Relaxed surfaces of GdZn7V15TiO48 (P1)

Miller indices refer to the conventional cell with roughly a = 9.7 Å, b = 9.7 Å, c = 9.3 Å, alpha = 75.5°, beta = 104.4°, gamma = 87.3°. A slab's termination, or an adsorbate's site, needn't be the most stable one. Unless it was free, the lattice is the bulk crystal's, which may come from another functional.

A (-111) slab (2 Gd, 96 O, 2 Ti, 30 V and 14 Zn atoms, net moment 14 μB), relaxed in r2SCAN with the first 64 atoms held:
144
Lattice="11.5618 0 0 -3.0749 11.1791 0 0 0 27.2213" pbc="T T F"
O 8.714 4.452 11.236
O -0.733 7.172 11.246
O 6.527 1.612 11.31
O 1.382 9.931 11.28
O 4.082 5.896 11.567
V 5.364 0.258 11.849
O 1.965 2.78 11.776
V 7.454 3.173 11.755
V 9.601 5.953 11.833
O 6.218 8.521 11.823
V 0.175 8.662 11.846
O 11.386 0.113 11.935
Zn 4.013 3.203 12.048
Zn 1.912 0.589 12.088
Zn 6.25 6.338 12.062
Zn 8.339 9.111 12.104
V 10.096 1.117 12.321
V 0.759 3.815 12.285
V 2.85 6.681 12.337
O 8.352 6.956 12.312
V 4.947 9.478 12.32
O -1.129 9.628 12.279
O 4.048 1.133 12.382
O 6.299 4.161 12.37
O 1.686 5.316 12.83
O -0.479 2.591 12.894
O 3.706 8.205 12.853
O 5.869 10.978 12.88
O 8.334 2.52 13.043
O -1.252 5.406 13.236
O 3.048 10.882 13.229
O 0.817 8.15 13.299
O 3.892 3.68 13.922
O 1.615 0.889 14.048
O 5.941 6.475 13.999
O 7.967 9.416 14.093
O 3.097 6.452 14.336
O 1.081 3.649 14.362
O 5.215 9.129 14.389
O 10.175 1.153 14.58
O 5.832 2.141 14.897
O 7.973 5.002 14.934
V 1.862 5.211 14.934
O 0.629 10.598 14.914
V -0.167 2.464 14.983
O -1.614 7.813 14.965
V 3.991 7.966 14.963
Ti 6.211 10.636 14.996
Zn -1.474 5.708 15.2
Zn 0.621 8.405 15.191
Zn 2.798 11.031 15.221
Gd 8.207 2.519 15.282
V 2.45 0.379 15.418
V 4.582 3.13 15.351
V 6.67 5.922 15.402
O 0.581 6.17 15.396
O 2.709 8.928 15.445
O 7.808 0.336 15.531
O 10.274 3.603 15.505
V 8.695 8.778 15.493
O 3.325 1.916 15.913
O 5.453 4.641 15.926
O 7.522 7.444 15.993
O -1.836 10.255 16.013
O 0.303 10.739 7.948
O 5.55 2.464 7.98
O 7.614 5.173 8.016
O 7.182 7.904 7.959
O -1.781 8.008 7.96
O -2.289 10.57 7.959
O 2.847 2.091 8.063
O 4.769 5.457 8.224
O 0.467 6.596 8.446
O 9.664 3.388 8.507
O 2.35 9.094 8.538
O 7.59 0.739 8.622
V 1.836 0.811 8.606
Ti 3.972 3.634 8.616
V 8.181 9.34 8.577
V 6.052 6.706 8.664
O 6.792 10.485 8.695
O 0.334 1.833 8.753
O 2.325 4.553 8.775
Zn 9.98 1.332 8.921
O 4.809 7.946 8.917
Gd 2.767 6.771 8.962
Zn 0.656 3.694 9.113
V -0.862 7.324 9.134
Zn 4.95 9.931 9.086
V 6.367 1.714 9.234
V 8.575 4.489 9.161
V 1.176 10.079 9.185
O 9.573 5.958 9.696
O 5.173 0.427 9.78
O 7.319 3.223 9.812
O -0.063 8.868 9.793
O 8.532 9.023 10.146
O 2.225 0.482 10.171
O 4.417 3.308 10.234
O 6.555 6.308 10.171
O 9.516 1.561 10.836
O 0.047 4.337 10.866
O 4.235 10.051 10.916
O 1.967 7.28 11.014
O 0.575 1.883 16.35
O 2.541 4.68 16.357
O 4.641 7.445 16.415
O 6.956 10.117 16.509
O 5.633 0.189 17.14
O 0.337 8.554 17.078
O 9.852 5.722 17.161
O 7.602 3.119 17.341
O 2.733 0.188 17.442
O 4.722 3.004 17.467
O 6.772 5.793 17.497
O 8.893 8.63 17.534
Zn 5.85 9.693 17.913
V 3.58 1.695 18.058
V 5.525 4.566 18.121
V 7.748 7.259 18.117
V -1.676 10.166 18.052
O 9.733 1.785 18.164
Zn 0.214 2.198 18.276
Zn 2.017 5.008 18.255
Zn 3.85 7.527 18.26
O 0.153 4.246 18.531
O 1.989 6.998 18.533
O 4.081 9.562 18.52
O 4.158 5.52 18.577
O 0.429 0.136 18.715
O 2.31 2.573 18.687
V 8.378 2.581 18.712
V -1.25 5.381 18.706
V 0.721 8.275 18.656
V 2.96 11.03 18.681
O 6.504 8.122 18.837
O 7.216 1.049 19.177
O 1.718 9.555 19.187
O 4.499 0.982 19.295
O 8.596 6.545 19.319
O -0.392 6.74 19.274
O -0.848 9.381 19.283
O 9.152 3.974 19.405
O 6.19 4.012 19.466

A (-111) slab (2 Gd, 96 O, 2 Ti, 30 V and 14 Zn atoms, net moment 14 μB), relaxed in r2SCAN with the first 61 atoms held:
144
Lattice="11.5618 0 0 -3.0749 11.1791 0 0 0 27.2373" pbc="T T F"
O 10.175 1.153 11.415
O 5.832 2.141 11.732
O 0.629 10.598 11.749
V -0.167 2.464 11.818
O 7.973 5.002 11.769
V 1.862 5.211 11.769
O -1.614 7.813 11.8
V 3.991 7.966 11.799
Ti 6.211 10.636 11.831
Zn -1.474 5.708 12.035
Zn 0.621 8.405 12.027
Gd 8.207 2.519 12.117
Zn 2.798 11.031 12.057
V 4.582 3.13 12.186
V 6.67 5.922 12.237
O 0.581 6.17 12.231
V 2.45 0.379 12.253
O 10.274 3.603 12.34
V 8.695 8.778 12.329
O 2.709 8.928 12.28
O 7.808 0.336 12.367
O 3.325 1.916 12.748
O 5.453 4.641 12.762
O 7.522 7.444 12.829
O -1.836 10.255 12.848
O 0.543 1.873 13.207
O 2.582 4.698 13.18
O 4.672 7.362 13.2
O 7.004 10.104 13.315
O 0.338 8.575 13.922
O 5.475 0.186 13.996
O 9.71 5.86 13.995
O 7.418 3.122 14.144
O 2.648 0.252 14.303
O 4.764 2.973 14.314
O 6.878 5.732 14.348
O 8.948 8.592 14.377
O 9.578 1.697 14.635
O 4.386 9.76 14.844
V -1.686 10.153 14.823
V 3.536 1.753 14.901
O 0.153 4.322 14.891
V 5.672 4.462 14.914
V 7.785 7.237 14.917
O 2.246 7.093 15.003
Zn 0.185 2.139 15.129
Zn 6.435 10.182 15.116
Zn 2.273 4.911 15.172
Zn 4.333 7.569 15.156
O 4.367 5.428 15.347
V 8.347 2.482 15.405
O 2.287 2.756 15.38
V -1.119 5.278 15.388
V 0.956 8.097 15.389
V 3.18 10.795 15.353
O -2.842 11.14 15.438
O 6.469 8.113 15.45
O 7.182 1.117 15.898
O 9.202 4.005 15.921
O -0.196 6.779 15.948
O 1.943 9.571 15.962
O 9.643 1.52 7.827
O 1.929 7.46 7.844
O 6.623 1.737 7.857
O 8.545 4.53 7.923
O -0.234 4.499 7.95
O -0.609 7.128 8.012
O 1.549 9.987 8.037
O 4.159 10.209 7.956
O 2.079 3.085 8.401
V 7.354 3.187 8.449
O 3.972 5.856 8.419
O 5.963 8.207 8.444
V 5.528 0.154 8.526
O 4.072 1.254 8.647
V 9.638 5.832 8.565
V 0.385 8.416 8.562
O -2.952 11.141 8.622
O 5.929 4.168 8.689
O 8.576 7.164 8.739
O -0.877 9.659 8.721
Zn 4.069 3.228 8.889
Zn 5.862 6.229 8.903
Zn 2.242 0.458 8.968
V 10.35 0.938 9.123
V 0.764 3.864 9.094
V 2.756 6.734 9.121
Zn 8.79 9.128 9.066
V 4.99 9.382 9.13
O -0.333 2.476 9.746
O 1.579 5.425 9.677
O 3.649 8.222 9.717
O 6.083 10.821 9.702
O 7.956 2.767 9.918
O -1.492 5.431 10.093
O 0.798 8.095 10.13
O 2.876 11.09 10.087
O 1.691 0.879 10.843
O 3.87 3.694 10.786
O 5.946 6.453 10.829
O 8.027 9.406 10.91
O 1.084 3.662 11.17
O 3.095 6.454 11.176
O 5.23 9.115 11.185
O -0.889 9.538 16.201
O 8.542 6.671 16.295
O 4.177 1.264 16.365
O 6.28 3.991 16.394
O 6.327 10.601 16.946
O -0.048 2.3 17.006
O 2.102 5.25 17.105
O 4.3 7.808 17.068
O 8.563 2.303 17.348
O 3.207 10.812 17.444
O -0.86 4.995 17.453
O 1.122 7.993 17.489
V 7.291 1.076 17.996
V 9.487 3.776 18.01
Zn 3.544 1.888 18.12
Ti -0.011 6.595 18.065
V 2.039 9.478 18.071
Zn 8.113 6.839 18.235
O 7.937 8.892 18.235
Zn 5.749 4.242 18.272
Gd -1.514 9.871 18.338
O 1.87 0.958 18.436
O 6.103 6.306 18.464
V 6.772 10.184 18.483
V 0.408 2.047 18.565
O 3.858 3.707 18.599
V 4.775 7.481 18.6
O 6.227 2.177 18.668
O 8.338 4.768 18.677
V 2.461 4.999 18.686
O -1.413 7.495 18.695
O 0.751 10.286 18.791
O 11.076 0.162 18.999
O 1.346 3.35 19.044
O 8.255 0.359 19.136
O 10.317 2.915 19.224
O 3.615 6.217 19.232
O 2.973 8.799 19.218
O 5.626 8.885 19.225
O 1.033 5.826 19.39

A (1-10) slab (2 Gd, 96 O, 2 Ti, 30 V and 14 Zn atoms, net moment 14 μB), relaxed in r2SCAN with the first 53 atoms held:
144
Lattice="9.3106 0 0 0.032 14.0356 0 0 0 27.0316" pbc="T T F"
O 5.801 0.058 12.005
O 1.128 1.729 12.08
O 5.775 3.494 12.059
O 1.217 5.211 12.117
O 1.423 8.784 12.15
O 5.871 10.568 12.141
O 1.206 12.379 12.102
O 5.782 6.987 12.318
V 4.219 0.041 12.535
V 8.838 1.759 12.537
V 4.171 3.491 12.502
V 8.912 5.174 12.531
V 4.105 7.003 12.541
V 4.249 10.589 12.536
V 8.904 12.313 12.535
Ti 9.032 8.844 12.614
O 8.514 6.957 12.711
O 3.964 8.807 13.009
O 8.607 0.024 13.138
O 3.954 1.777 13.099
O 3.925 5.223 13.081
O 8.718 10.647 13.144
O 4.012 12.337 13.085
O 8.699 3.476 13.177
O 2.569 0.035 13.945
O 2.533 3.492 13.924
O 7.273 5.265 13.865
O 2.649 7.015 13.886
O 7.26 8.782 13.865
O 2.603 10.587 13.864
O 7.216 12.299 13.854
O 7.279 1.785 13.964
V 2.359 8.816 14.321
V 2.378 5.246 14.446
V 6.971 7.036 14.361
V 7.017 10.536 14.397
V 7.053 14.031 14.398
V 2.351 1.766 14.519
V 7.044 3.542 14.481
V 2.391 12.315 14.465
O 5.339 0.05 14.58
O 0.705 8.751 14.714
O 5.417 3.563 14.843
O 0.738 5.348 14.813
O 5.39 10.519 14.805
O 5.409 7.033 14.928
O 0.771 12.319 14.895
O 0.74 1.749 14.991
O 7.927 7.054 15.741
O 3.18 8.825 15.772
O 7.867 10.527 15.831
O 3.214 5.25 15.878
O 3.261 12.257 15.879
O 0.457 5.224 7.534
O 0.395 1.744 7.57
O 5.005 3.514 7.607
O 0.433 12.319 7.584
O 5.064 14.026 7.608
O 4.996 7.032 7.676
O 0.508 8.801 7.654
O 4.99 10.493 7.65
V 0.199 6.979 8.138
V 0.154 0.007 8.221
V 4.796 1.744 8.222
V 0.17 3.49 8.193
V 0.216 10.554 8.229
V 4.797 5.247 8.267
O 7.885 7.011 8.35
V 4.78 8.769 8.319
V 4.831 12.273 8.252
O 7.907 0.012 8.728
O 3.252 1.735 8.747
O 7.919 3.506 8.674
O 7.961 10.555 8.683
O 3.243 5.255 8.775
O 3.288 12.326 8.773
O 3.236 8.751 8.888
O 1.085 0.032 9.608
O 5.754 1.755 9.59
O 1.081 3.491 9.595
O 5.76 5.206 9.627
O 1.114 10.651 9.643
O 5.796 12.264 9.612
O 0.801 6.856 9.676
O 5.769 8.802 9.661
Zn 2.163 1.766 10.399
Zn 6.833 3.394 10.363
Zn 2.143 5.222 10.39
Zn 2.209 12.421 10.417
Zn 6.862 14.005 10.356
Gd 7.197 7.064 10.548
Zn 2.218 9.111 10.478
Zn 6.985 10.596 10.452
O 3.301 0.053 11.137
O 7.973 1.775 11.12
O 3.299 3.47 11.084
O 8.088 4.957 11.078
O 3.393 6.903 11.071
O 8.124 9.033 11.064
O 3.431 10.689 11.09
O 8.041 12.322 11.103
O 3.237 1.775 15.914
O 7.87 3.617 15.92
O 7.596 13.926 15.955
Zn 9.057 5.389 16.515
Zn 9.063 8.781 16.474
Zn 4.383 10.375 16.532
Zn 4.49 3.673 16.633
Zn 4.44 7.023 16.617
Zn 9.063 12.24 16.554
Zn 9.085 1.984 16.651
Gd 4.746 0.02 16.774
O 5.607 11.937 17.237
O 0.87 3.656 17.294
O 0.849 7.095 17.273
O 0.837 10.496 17.265
O 0.801 14.017 17.327
O 5.518 2.065 17.361
O 5.487 5.359 17.372
O 5.45 8.764 17.354
O 7.985 8.776 18.133
O 8.033 5.425 18.178
O 3.311 7.078 18.202
O 3.29 10.567 18.205
O 8.063 12.148 18.229
O 8.086 1.835 18.259
O 3.305 3.566 18.266
O 3.227 14.031 18.384
V 1.74 3.585 18.717
V 6.493 5.394 18.735
V 1.747 7.074 18.682
V 6.455 8.774 18.707
V 1.727 10.544 18.682
V 6.488 12.125 18.663
V 1.603 0.02 18.758
Ti 6.495 1.933 18.82
O 6.099 13.867 18.997
O 1.438 1.82 19.316
O 1.512 5.346 19.334
O 1.504 8.809 19.327
O 1.429 12.275 19.339
O 6.235 7.114 19.422
O 6.233 10.459 19.428
O 6.299 3.794 19.471

A (001) slab (2 Gd, 96 O, 2 Ti, 30 V and 14 Zn atoms, net moment 14 μB), relaxed in r2SCAN with the first 76 atoms held:
144
Lattice="9.6574 0 0 0.5338 9.6508 0 0 0 32.7682" pbc="T T F"
Zn 9.893 5.02 11.999
Zn 2.729 7.353 12.032
Zn 4.685 0.029 12.179
O 5.731 4.072 12.199
O 8.457 6.38 12.307
O 3.33 1.499 12.362
Gd 7.272 2.44 12.431
O 1.402 8.702 12.378
O 1.601 5.922 13.341
O 8.897 3.797 13.438
O 4.104 8.343 13.383
O 5.911 0.997 13.459
O 6.089 6.286 13.645
V 0.636 9.501 13.617
O 0.993 1.485 13.717
V 2.695 2.193 13.737
V 5.222 4.684 13.692
V 7.765 7.081 13.666
O 8.636 8.712 13.697
O 3.579 3.814 13.766
O 8.367 1.431 14.436
V 9.443 2.886 14.743
V 2.286 5.213 14.684
O 3.987 5.94 14.696
V 4.802 7.619 14.721
O 1.485 3.562 14.789
O 6.151 3.877 14.792
O 6.448 8.306 14.778
Ti 6.803 0.337 14.877
O 8.469 6.349 14.988
O 1.258 8.815 15.018
O 3.332 1.383 15.05
O 1.605 5.971 16
O 8.736 3.574 16.088
O 4.063 8.299 16.057
O 6.112 1.148 16.284
Zn 7.386 4.992 16.333
Zn 9.875 7.411 16.335
Zn 2.144 0.052 16.362
Zn 4.626 2.307 16.435
O 0.823 1.533 16.646
O 8.491 8.9 16.571
O 3.548 3.891 16.721
O 6.001 6.341 16.692
O 8.813 6.049 17.64
O 6.27 3.69 17.711
O 1.645 8.344 17.667
O 3.532 1.095 17.751
V 0.242 2.291 18.032
O 1.14 3.892 17.985
V 2.82 4.63 18.041
O 3.653 6.267 18.034
V 5.313 7.068 18.036
O 6.128 8.719 18.013
V 7.768 9.565 17.96
O 8.188 1.524 18.071
V 6.963 2.83 18.923
V 4.322 0.404 19.048
O 5.99 1.235 18.962
O 8.646 3.642 18.96
V 9.47 5.291 18.978
O 1.493 6.009 19.001
V 2.324 7.655 19.042
O 3.999 8.418 19.028
O 0.937 1.548 19.341
O 8.476 8.801 19.262
O 3.468 3.899 19.381
O 6.033 6.388 19.37
O 8.772 6.018 20.302
O 1.566 8.426 20.313
O 3.667 1.12 20.406
O 6.401 3.442 20.396
Zn 7.497 7.519 20.642
Zn 9.456 0.201 20.675
Zn 2.289 2.528 20.822
O 3.335 6.572 20.841
O 8.063 4.38 7.936
O 0.681 6.683 7.851
O 3.329 8.589 8.142
O 6.888 1.82 8.218
Zn 8.823 2.721 8.283
Zn 1.732 5.203 8.487
O 9.369 1 8.592
O 4.184 1.311 8.588
O 1.181 3.425 8.822
O 3.541 5.675 8.852
O 5.903 8.685 9.148
V 5.613 2.105 9.196
O 5.754 3.94 9.226
O 8.108 6.519 9.337
V 3.906 9.473 9.305
V 7.366 4.849 9.4
V 9.879 7.153 9.383
O 1.381 8.415 9.818
O 8.657 8.662 9.884
O 1.871 1.035 10.019
V 9.5 0.236 10.053
O 5.988 6.127 10.088
V 6.906 7.838 10.121
V 2.021 2.764 10.227
O 3.604 3.428 10.22
V 4.406 5.149 10.152
O 0.877 5.945 10.384
O 8.144 3.99 10.589
O 5.967 1.521 10.735
O 3.951 8.686 10.827
O 8.949 1.117 11.385
O 3.718 5.829 11.512
O 1.254 3.365 11.571
O 6.602 8.304 11.683
O 8.057 1.582 20.791
O 6.11 8.913 21.025
O 0.762 3.838 21.204
Gd 4.944 4.968 21.173
V 7.266 2.407 22.046
O 6.442 6.432 22.023
O 8.968 8.654 22.031
O 1.361 1.108 22.15
O 3.52 3.397 22.239
V 2.808 7.032 22.371
O 1.172 6.219 22.478
O 3.87 8.527 22.54
V 0.359 4.704 22.591
V 5.635 9.285 22.576
O 6.173 1.221 22.773
O 6.1 3.721 22.756
O 8.431 5.176 22.962
O 8.501 2.667 23.111
O 3.621 5.964 23.346
V 2.205 0.297 23.359
O 3.923 0.891 23.436
Ti 4.736 2.651 23.426
O 1.721 8.376 23.525
V 7.225 6.442 23.591
V 9.539 8.543 23.619
O 6.392 8.324 23.665
O 1.041 3.911 24.024
Zn 0.211 2.028 24.247
Zn 2.875 4.323 24.183
O 8.821 0.32 24.426
O 8.672 7.314 24.428
O 6.344 5.749 24.687
O 1.769 1.031 24.791
O 4.239 3.317 24.95
